Relaxed structures: Pnma NiSi(001) on I-42d AgAlSe2(110)

8 cells of NiSi(001) on 3 of AgAlSe2(110), with [120] along [1-10]; the film is strained by +1.1% and +0.2% in the plane and −0.6% along its normal. The learned potential PET-MAD placed the film on the substrate, for up to three pairs of terminations. DFT then relaxed up to 6 Å on each side of the interface, with the rest of the substrate held and the rest of the film rigid, and the same atoms of each slab alone.

The interface (27 Ag, 27 Al, 80 Ni, 54 Se and 80 Si atoms), relaxed in r2SCAN+rVV10:
268
Lattice="5.186 6.6733 0 -15.4736 6.6733 0 0 0 44.8" pbc="T T F"
Se 0.319 2.667 6.526
Se -8.268 9.34 6.526
Se -1.382 9.34 6.526
Se -11.172 5.794 7.198
Se -4.285 5.794 7.198
Se 2.602 5.794 7.198
Ag -0.283 0.434 7.636
Ag -8.87 7.108 7.636
Ag -1.983 7.108 7.636
Al -4.797 3.531 7.675
Al 2.09 3.531 7.675
Al -6.497 10.205 7.675
Ag -7.41 3.204 8.938
Ag -0.524 3.204 8.938
Ag -9.111 9.877 8.938
Se -3.205 2.456 9.064
Se -11.792 9.13 9.064
Se -4.906 9.13 9.064
Al -12.052 6.742 9.184
Al -5.165 6.742 9.184
Al 1.721 6.742 9.184
Se -7.397 5.883 9.408
Se -0.511 5.883 9.408
Se -9.098 12.556 9.408
Se -10.882 5.981 11.153
Se -3.995 5.981 11.153
Se 2.892 5.981 11.153
Ag -4.302 3.347 11.312
Ag 2.584 3.347 11.312
Al -8.601 6.665 11.314
Al -1.714 6.665 11.314
Al 5.172 6.665 11.314
Ag -6.003 10.02 11.312
Se 0.114 2.384 11.428
Se -8.473 9.058 11.428
Se -1.586 9.058 11.428
Se -7.608 5.718 13.261
Se -0.722 5.717 13.261
Se -9.309 12.391 13.261
Al -7.737 3.337 13.415
Al -0.85 3.337 13.415
Ag -12.03 6.673 13.415
Ag -5.144 6.673 13.415
Ag 1.743 6.673 13.415
Al -9.437 10.01 13.415
Se -3.126 2.624 13.569
Se -11.713 9.297 13.569
Se -4.826 9.297 13.569
Se 0.318 2.624 15.374
Se -8.269 9.297 15.374
Se -1.383 9.297 15.374
Ag 0 0 15.528
Al -4.293 3.337 15.528
Al 2.593 3.337 15.528
Ag -8.587 6.673 15.528
Ag -1.7 6.673 15.528
Al -5.994 10.01 15.528
Se -11.052 5.718 15.682
Se -4.165 5.718 15.682
Se 2.722 5.717 15.682
Se -3.315 2.381 17.487
Se -11.902 9.054 17.487
Se -5.015 9.054 17.487
Ag -7.737 3.337 17.641
Ag -0.85 3.337 17.641
Al -12.03 6.673 17.641
Al -5.144 6.673 17.641
Al 1.743 6.673 17.641
Ag -9.437 10.01 17.641
Se -7.419 5.961 17.795
Se -0.533 5.961 17.795
Se -9.12 12.634 17.795
Se -3.885 5.792 19.475
Se -10.877 5.999 19.593
Se 2.903 5.968 19.61
Al -8.596 6.702 19.737
Ag -6.041 10.087 19.678
Ag 2.591 3.35 19.77
Al -15.464 6.676 19.788
Al -1.689 6.676 19.754
Se -1.495 9.053 19.847
Se 0.11 2.397 19.907
Se -8.462 9.082 19.884
Ag -4.128 3.124 19.995
Ag -5.132 6.64 21.55
Se -7.588 5.723 21.666
Ag -12.346 6.632 21.737
Al -0.939 3.368 21.816
Se -0.761 5.752 21.768
Ag 1.659 6.864 21.753
Se -4.805 9.22 21.831
Al -9.47 10.023 21.84
Al -2.574 10.018 21.753
Se -9.554 12.436 21.885
Se -11.704 9.207 21.991
Se -3.116 2.666 22.406
Se -10.521 5.961 23.53
Se -1.313 9.009 23.532
Se 0.411 2.6 23.668
Al -5.886 10.282 23.658
Se -4.441 5.598 23.845
Se -8.187 9.513 23.779
Se 2.687 5.527 23.963
Ag -1.984 6.378 24.142
Al -12.683 9.735 24.129
Ag -7.895 6.723 24.224
Al -3.67 3.342 24.839
Ag -14.05 6.701 24.77
Si -11.342 6.501 25.635
Si 3.943 6.519 25.628
Si -6.41 3.241 25.671
Si -5.694 6.4 25.674
Si -0.5 3.105 25.805
Si -5.673 9.81 26.022
Si -0.518 6.518 26.112
Ni -12.421 8.413 26.184
Si -10.682 9.86 26.169
Ni -2.298 1.748 26.331
Ni 2.869 4.568 26.33
Ni -2.112 4.664 26.293
Ni -7.449 5.072 26.335
Ni -7.302 8.004 26.401
Ni -2.275 8.002 26.398
Ni -7.433 11.413 26.422
Ni 0.286 8.539 26.765
Ni -10.064 11.858 26.827
Ni 0.169 1.225 26.924
Ni -4.94 4.597 26.964
Ni -10.112 5.068 27.036
Ni -10.036 7.916 26.999
Ni 0.353 4.784 27.119
Ni -4.801 8.031 27.06
Si -3.381 9.901 27.249
Si 1.837 6.57 27.304
Si 1.692 2.975 27.459
Si -3.331 6.281 27.465
Si -13.528 6.581 27.488
Si -8.443 9.688 27.46
Si -3.24 3.25 27.682
Si -8.421 6.513 27.683
Si -1.356 8.183 28.416
Si -11.7 11.513 28.414
Si -1.469 1.479 28.484
Si -6.63 4.81 28.47
Si -1.364 4.834 28.536
Si -6.494 8.132 28.53
Si -11.741 8.185 28.458
Si -6.578 11.493 28.507
Ni 0.227 6.542 29.025
Ni -10.122 9.827 29.03
Ni -4.925 9.854 29.038
Ni 0.191 3.095 29.12
Ni -5.009 3.162 29.105
Ni -4.95 6.402 29.083
Ni -10.157 6.499 29.146
Ni -10.12 13.171 29.076
Ni -12.726 6.501 29.726
Ni -2.368 6.534 29.713
Ni 2.769 6.458 29.697
Ni -7.545 9.809 29.726
Ni -2.382 9.782 29.684
Ni -12.702 9.855 29.718
Ni -2.399 3.16 29.804
Ni -7.555 6.494 29.802
Si -9.173 4.802 30.323
Si 1.14 4.827 30.295
Si -14.325 8.145 30.345
Si -4.02 8.148 30.289
Si 1.166 8.149 30.326
Si -9.181 8.175 30.337
Si -9.164 11.494 30.31
Si -4 4.818 30.352
Si -5.874 3.147 31.255
Si -0.709 3.147 31.255
Si -11.028 6.484 31.255
Si -5.863 6.484 31.255
Si -0.698 6.484 31.255
Si 4.467 6.484 31.255
Si -11.018 9.821 31.255
Si -5.853 9.821 31.255
Ni -2.335 1.479 31.831
Ni -7.489 4.815 31.831
Ni -2.324 4.815 31.831
Ni 2.841 4.815 31.831
Ni -12.644 8.152 31.831
Ni -7.479 8.152 31.831
Ni -2.314 8.152 31.831
Ni -7.468 11.489 31.831
Ni 0.248 1.479 32.52
Ni -10.071 4.815 32.52
Ni -4.906 4.815 32.52
Ni 0.259 4.815 32.52
Ni -10.061 8.152 32.52
Ni -4.896 8.152 32.52
Ni 0.269 8.152 32.52
Ni -10.05 11.489 32.52
Si -3.291 3.148 33.096
Si 1.874 3.148 33.096
Si -13.611 6.484 33.096
Si -8.446 6.484 33.096
Si -3.281 6.484 33.096
Si 1.884 6.484 33.096
Si -8.435 9.821 33.096
Si -3.27 9.821 33.096
Si -1.449 1.478 34.01
Si -6.603 4.815 34.01
Si -1.438 4.815 34.01
Si 3.727 4.815 34.01
Si -11.758 8.151 34.01
Si -6.593 8.151 34.01
Si -1.428 8.151 34.01
Si -6.582 11.488 34.01
Ni -4.994 3.147 34.594
Ni 0.171 3.147 34.594
Ni -10.148 6.484 34.594
Ni -4.983 6.484 34.594
Ni 0.182 6.484 34.594
Ni -10.137 9.821 34.594
Ni -4.972 9.821 34.594
Ni -10.127 13.157 34.594
Ni -2.388 3.147 35.263
Ni -12.707 6.484 35.263
Ni -7.542 6.484 35.263
Ni -2.377 6.484 35.263
Ni 2.788 6.484 35.263
Ni -12.697 9.821 35.263
Ni -7.532 9.821 35.263
Ni -2.367 9.821 35.263
Si -9.153 4.815 35.797
Si -3.988 4.815 35.797
Si 1.177 4.815 35.797
Si -14.307 8.152 35.797
Si -9.142 8.152 35.797
Si -3.977 8.152 35.797
Si 1.188 8.152 35.797
Si -9.131 11.489 35.797
Si -5.864 3.147 36.822
Si -0.699 3.147 36.822
Si -11.018 6.484 36.822
Si -5.853 6.484 36.822
Si -0.689 6.484 36.822
Si 4.476 6.484 36.822
Si -11.008 9.82 36.822
Si -5.843 9.82 36.822
Ni -2.28 1.478 37.284
Ni -7.435 4.815 37.284
Ni -2.27 4.815 37.284
Ni 2.895 4.815 37.284
Ni -12.589 8.151 37.284
Ni -7.424 8.151 37.284
Ni -2.259 8.151 37.284
Ni -7.414 11.488 37.284
Ni 0.352 1.478 37.948
Ni -9.967 4.815 37.948
Ni -4.803 4.815 37.948
Ni 0.362 4.815 37.948
Ni -9.957 8.151 37.948
Ni -4.792 8.151 37.948
Ni 0.373 8.151 37.948
Ni -9.946 11.488 37.948
Si -3.316 3.146 38.334
Si 1.849 3.146 38.334
Si -13.636 6.482 38.334
Si -8.471 6.482 38.334
Si -3.306 6.482 38.334
Si 1.859 6.482 38.334
Si -8.46 9.819 38.334
Si -3.295 9.819 38.334

The strained slab of Pnma NiSi(001) alone (80 Ni and 80 Si atoms), relaxed in r2SCAN+rVV10:
160
Lattice="5.186 6.6733 0 -15.4736 6.6733 0 0 0 25.6" pbc="T T F"
Si -11.488 6.473 6.459
Si -6.322 6.473 6.46
Si -1.157 6.473 6.46
Si 4.007 6.472 6.46
Si -5.63 3.136 6.841
Si -0.468 3.135 6.84
Si -10.777 9.808 6.838
Si -5.611 9.809 6.839
Ni -2.222 1.689 7.108
Ni -7.374 4.584 7.107
Ni -2.211 4.585 7.107
Ni 2.954 4.584 7.107
Ni -12.531 8.363 7.108
Ni -7.365 8.364 7.109
Ni -2.199 8.364 7.109
Ni -7.354 11.257 7.107
Ni 0.25 1.176 7.633
Ni -10.066 5.093 7.637
Ni -4.9 5.093 7.637
Ni 0.264 5.092 7.638
Ni -10.059 7.849 7.633
Ni -4.893 7.85 7.633
Ni 0.272 7.85 7.633
Ni -10.045 11.765 7.637
Si -3.509 3.139 8.165
Si 1.654 3.138 8.164
Si -13.488 6.474 8.181
Si -8.322 6.474 8.181
Si -3.157 6.475 8.181
Si 2.007 6.473 8.181
Si -8.656 9.811 8.162
Si -3.49 9.812 8.163
Si -1.405 1.445 9.215
Si -6.559 4.844 9.219
Si -1.396 4.843 9.219
Si -11.713 8.118 9.215
Si -6.548 8.118 9.215
Si -1.382 8.118 9.216
Si -11.704 11.516 9.218
Si -6.539 11.517 9.218
Ni -5.034 3.149 9.766
Ni 0.131 3.148 9.766
Ni -10.118 6.479 9.802
Ni -4.953 6.479 9.802
Ni 0.212 6.478 9.802
Ni -10.178 9.821 9.766
Ni -5.013 9.822 9.766
Ni -10.097 13.152 9.802
Ni -2.431 3.141 10.42
Ni -12.743 6.482 10.448
Ni -7.578 6.482 10.448
Ni -2.413 6.482 10.448
Ni 2.752 6.482 10.448
Ni -12.739 9.814 10.419
Ni -7.574 9.815 10.419
Ni -2.409 9.815 10.419
Si 1.117 1.484 11.036
Si -9.2 4.803 11.038
Si -4.035 4.803 11.038
Si 1.13 4.803 11.038
Si -9.191 8.157 11.036
Si -4.026 8.158 11.036
Si 1.138 8.157 11.036
Si -9.178 11.476 11.038
Si -5.901 3.141 11.962
Si -0.736 3.141 11.962
Si -11.055 6.478 11.962
Si -5.89 6.478 11.962
Si -0.725 6.478 11.962
Si 4.44 6.478 11.962
Si -11.045 9.815 11.962
Si -5.88 9.815 11.962
Ni -2.362 1.472 12.538
Ni -7.516 4.809 12.538
Ni -2.352 4.809 12.538
Ni 2.813 4.809 12.538
Ni -12.671 8.146 12.538
Ni -7.506 8.146 12.538
Ni -2.341 8.146 12.538
Ni -7.495 11.482 12.538
Ni 0.221 1.472 13.227
Ni -10.098 4.809 13.227
Ni -4.933 4.809 13.227
Ni 0.232 4.809 13.227
Ni -10.088 8.146 13.227
Ni -4.923 8.146 13.227
Ni 0.242 8.146 13.227
Ni -10.077 11.482 13.227
Si -3.319 3.141 13.803
Si 1.846 3.141 13.803
Si -13.638 6.478 13.803
Si -8.473 6.478 13.803
Si -3.308 6.478 13.803
Si 1.857 6.478 13.803
Si -8.462 9.815 13.803
Si -3.297 9.815 13.803
Si -1.476 1.472 14.717
Si -6.63 4.808 14.717
Si -1.465 4.808 14.717
Si 3.7 4.808 14.717
Si -11.785 8.145 14.717
Si -6.62 8.145 14.717
Si -1.455 8.145 14.717
Si -6.609 11.482 14.717
Ni -5.021 3.141 15.301
Ni 0.144 3.141 15.301
Ni -10.175 6.478 15.301
Ni -5.01 6.478 15.301
Ni 0.155 6.478 15.301
Ni -10.165 9.815 15.301
Ni -5 9.815 15.301
Ni -10.154 13.151 15.301
Ni -2.415 3.141 15.97
Ni -12.735 6.478 15.97
Ni -7.57 6.478 15.97
Ni -2.405 6.478 15.97
Ni 2.76 6.478 15.97
Ni -12.724 9.814 15.97
Ni -7.559 9.814 15.97
Ni -2.394 9.814 15.97
Si 1.139 1.472 16.503
Si -9.18 4.809 16.503
Si -4.015 4.809 16.503
Si 1.15 4.809 16.503
Si -9.169 8.146 16.503
Si -4.004 8.146 16.503
Si 1.161 8.146 16.503
Si -9.159 11.482 16.503
Si -5.891 3.141 17.529
Si -0.726 3.141 17.529
Si -11.046 6.478 17.529
Si -5.881 6.477 17.529
Si -0.716 6.478 17.529
Si 4.449 6.478 17.529
Si -11.035 9.814 17.529
Si -5.87 9.814 17.529
Ni -2.308 1.472 17.991
Ni -7.462 4.809 17.991
Ni -2.297 4.808 17.991
Ni 2.868 4.809 17.991
Ni -12.616 8.145 17.991
Ni -7.451 8.145 17.991
Ni -2.286 8.145 17.991
Ni -7.441 11.482 17.991
Ni 0.325 1.472 18.655
Ni -9.995 4.809 18.655
Ni -4.83 4.809 18.655
Ni 0.335 4.809 18.655
Ni -9.984 8.145 18.655
Ni -4.819 8.145 18.655
Ni 0.346 8.145 18.655
Ni -9.974 11.482 18.655
Si -3.344 3.14 19.041
Si 1.821 3.14 19.041
Si -13.663 6.476 19.041
Si -8.498 6.476 19.041
Si -3.333 6.476 19.041
Si 1.832 6.476 19.041
Si -8.487 9.813 19.041
Si -3.322 9.813 19.041
